Relaxed surfaces of ZnHgSbI (Pmma)

Miller indices refer to the conventional cell with roughly a = 11.4 Å, b = 4.6 Å, c = 10.1 Å. A slab's termination, or an adsorbate's site, needn't be the most stable one. Unless it was free, the lattice is the bulk crystal's, which may come from another functional.

A (001) slab (8 Hg, 8 I, 8 Sb and 8 Zn atoms), relaxed in r2SCAN+rVV10:
32
Lattice="4.6163 0 0 0 11.4113 0 0 0 34.1954" pbc="T T F"
I 0 2.853 7.103
Zn 0 1.044 9.049
Zn 0 4.661 9.049
Sb 2.308 5.866 9.287
Hg 2.308 8.558 9.262
Sb 2.308 11.251 9.287
I 0 2.853 11.226
Hg 2.308 0.009 11.977
Hg 2.308 5.697 11.977
I 0 8.558 12.75
Sb 2.308 0.172 14.668
Sb 2.308 5.534 14.668
Hg 2.308 2.853 14.8
Zn 0 6.701 14.865
Zn 0 10.415 14.865
I 0 8.558 16.83
I 0 2.853 17.366
Zn 0 0.996 19.331
Zn 0 4.71 19.331
Hg 2.308 8.558 19.395
Sb 2.308 5.878 19.528
Sb 2.308 11.239 19.528
I 0 2.853 21.445
Hg 2.308 5.714 22.219
Hg 2.308 11.403 22.219
I 0 8.558 22.97
Sb 2.308 0.16 24.908
Hg 2.308 2.853 24.934
Sb 2.308 5.545 24.908
Zn 0 6.75 25.147
Zn 0 10.367 25.147
I 0 8.558 27.092
